Relaxed point defects in Ta3SeI4Br3 (P63mc)

Each is one defect in a periodic cell, named by the atoms that it adds and removes. Nearby atoms may have rearranged, and its site needn't be the most stable one. Unless it was free, the lattice is the bulk crystal's, which may come from another functional.

One interstitial H atom (Br18HI24Se6Ta18, charge +1), loosely relaxed in r2SCAN+rVV10:
67
Lattice="11.1498 6.4373 0 0 12.8747 0 0 0 13.2997" pbc="T T T"
Br 1.832 3.234 1.646
Br -0.001 6.41 1.648
Br 9.313 9.67 1.649
Br 5.603 3.236 1.653
Br 7.434 6.41 1.651
Br 1.883 9.668 1.652
Br 5.549 9.672 1.65
Br 3.716 12.844 1.654
Br 9.267 16.108 1.652
I 3.72 6.44 1.823
I 0 12.87 1.829
I 7.431 12.876 1.823
Ta 1.442 5.126 3.337
Ta 5.989 5.13 3.339
Ta 8.873 5.124 3.341
Ta 3.718 9.064 3.341
Ta 11.148 9.065 3.336
Ta 2.27 11.56 3.339
Ta 5.159 11.561 3.341
Ta 9.705 11.563 3.335
Ta 7.434 15.501 3.341
I 1.87 1.081 4.888
I 3.716 4.272 4.889
I 1.834 7.524 4.888
I 5.59 7.523 4.9
I 9.269 7.524 4.887
I 7.43 10.711 4.894
I 5.549 13.963 4.887
I 9.305 13.958 4.894
I 11.146 17.15 4.897
Se 7.427 4.292 5.246
Se 3.715 10.732 5.246
Se 11.148 10.731 5.241
Br 1.941 3.172 8.211
Br 5.52 3.222 8.333
Br 0.001 6.468 8.279
Br 7.415 6.466 8.28
Br 9.269 9.642 8.279
Br 1.826 9.656 8.278
Br 5.587 9.65 8.269
Br 3.688 12.92 8.33
Br 9.301 16.09 8.273
I 7.411 12.887 8.438
I 0.002 0.017 8.474
I 3.708 6.423 8.464
Ta 7.428 10.251 9.945
Ta 9.702 14.193 9.946
Ta 2.217 1.312 10.047
Ta 3.686 3.865 10.048
Ta 1.433 7.77 9.956
Ta 5.976 7.767 9.958
Ta 8.851 7.753 9.958
Ta 5.164 14.184 9.979
Ta 11.131 16.689 9.957
H 2.232 3.003 10.668
I 5.597 5.361 11.53
I 9.261 5.356 11.525
I 3.709 8.628 11.528
I 1.868 11.789 11.532
I 5.54 11.79 11.492
I 9.307 11.793 11.504
I 7.422 15.059 11.493
I 1.803 5.379 11.555
I 11.112 8.616 11.552
Se 7.416 8.597 11.864
Se 11.133 15.026 11.862
Se 3.81 14.969 11.966

One interstitial H atom (Br18HI24Se6Ta18, charge -1), loosely relaxed in r2SCAN+rVV10:
67
Lattice="11.1498 6.4373 0 0 12.8747 0 0 0 13.2997" pbc="T T T"
Br 1.653 3.332 1.303
Br 0.01 6.358 1.595
Br 9.361 9.677 1.597
Br 7.438 6.386 1.656
Br 1.902 9.663 1.657
Br 5.561 9.662 1.664
Br 3.732 12.854 1.689
Br 5.595 16.084 1.69
Br 9.279 16.093 1.667
I 3.726 6.416 1.829
I 0.02 12.87 1.842
I 7.454 12.858 1.848
Ta 0.044 2.659 3.361
Ta 1.434 5.065 3.36
Ta 6 5.11 3.361
Ta 3.729 9.043 3.351
Ta 2.291 11.548 3.358
Ta 5.18 11.548 3.362
Ta 9.782 11.514 3.385
Ta 7.451 15.483 3.362
Ta 8.89 17.991 3.351
H 1.734 3.287 3.651
I 1.82 7.537 4.868
I 5.628 7.532 4.895
I 9.25 7.521 4.865
I 0.005 10.661 4.883
I 7.434 10.696 4.921
I 5.538 13.964 4.899
I 9.312 13.953 4.921
I 3.777 4.282 4.991
I 1.886 13.885 4.983
Se 0.009 4.284 5.345
Se 3.729 10.704 5.259
Se 7.452 17.16 5.259
Br 1.883 3.202 8.285
Br 7.42 6.464 8.287
Br 5.597 9.641 8.295
Br 9.255 9.636 8.285
Br 1.827 9.652 8.287
Br 3.72 12.895 8.289
Br 11.147 12.913 8.283
Br 5.554 16.078 8.289
Br 9.313 16.08 8.296
I 3.717 6.447 8.453
I 7.431 12.874 8.46
I 11.139 19.303 8.455
Ta 3.717 3.809 9.97
Ta 5.985 7.75 9.98
Ta 8.868 7.744 9.972
Ta 1.442 7.757 9.97
Ta 7.431 10.247 9.981
Ta 2.277 14.185 9.97
Ta 5.158 14.187 9.974
Ta 9.707 14.188 9.98
Ta 11.146 16.689 9.981
I 5.614 5.338 11.529
I 9.251 5.343 11.538
I 1.826 5.36 11.489
I 3.713 8.619 11.538
I 11.137 8.616 11.483
I 1.902 11.777 11.528
I 5.543 11.783 11.541
I 9.331 11.778 11.517
I 7.433 15.056 11.54
Se 3.716 2.145 11.877
Se 0.002 8.579 11.882
Se 7.434 8.58 11.882

One interstitial H atom (Br18HI24Se6Ta18, atomic moments summing to 0.7 μB), loosely relaxed in r2SCAN+rVV10:
67
Lattice="11.1498 6.4373 0 0 12.8747 0 0 0 13.2997" pbc="T T T"
Br 1.826 3.236 1.642
Br 5.61 3.239 1.644
Br 7.438 6.41 1.647
Br 1.886 9.664 1.647
Br 9.311 9.673 1.65
Br 3.716 12.834 1.644
Br 5.552 9.669 1.65
Br 11.146 12.849 1.651
Br 9.269 16.107 1.65
I 3.721 6.443 1.814
I 7.433 12.875 1.817
I 11.146 19.306 1.817
Ta 1.441 5.125 3.333
Ta 5.991 5.13 3.332
Ta 8.876 5.124 3.337
Ta 3.719 9.061 3.337
Ta 11.147 9.064 3.333
Ta 2.27 11.558 3.332
Ta 5.159 11.56 3.336
Ta 9.703 11.564 3.335
Ta 7.435 15.502 3.336
I 3.72 4.252 4.866
I 1.821 7.53 4.884
I 5.606 7.53 4.896
I 9.256 7.531 4.885
I 7.43 10.697 4.893
I 1.889 13.962 4.865
I 5.537 13.969 4.873
I 9.315 13.964 4.895
I 11.146 17.133 4.893
Se 7.429 4.294 5.24
Se 3.713 10.73 5.24
Se 11.148 10.73 5.237
Br 1.997 3.14 8.088
Br 5.517 3.2 8.283
Br 7.426 6.476 8.292
Br 1.822 9.644 8.292
Br 5.595 9.646 8.289
Br 9.273 9.652 8.31
Br 3.704 12.935 8.28
Br 11.146 12.894 8.312
Br 9.311 16.082 8.29
I -0.001 0.017 8.489
I 3.704 6.431 8.483
I 7.409 12.888 8.469
Ta 2.261 1.329 10.035
Ta 3.695 3.818 10.035
Ta 1.431 7.762 9.984
Ta 5.981 7.759 9.979
Ta 8.859 7.757 9.984
Ta 7.423 10.258 9.977
Ta 5.122 14.208 10.01
Ta 9.695 14.193 9.978
Ta 11.138 16.691 9.979
H 2.105 3.075 10.482
I 9.254 5.349 11.528
I 5.609 5.358 11.531
I 3.714 8.629 11.53
I 1.883 11.777 11.531
I 5.543 11.791 11.532
I 9.309 11.793 11.528
I 7.426 15.057 11.529
I 1.832 5.398 11.589
I 11.108 8.589 11.586
Se 7.417 8.594 11.886
Se 11.134 15.03 11.886
Se 3.751 15.003 11.988
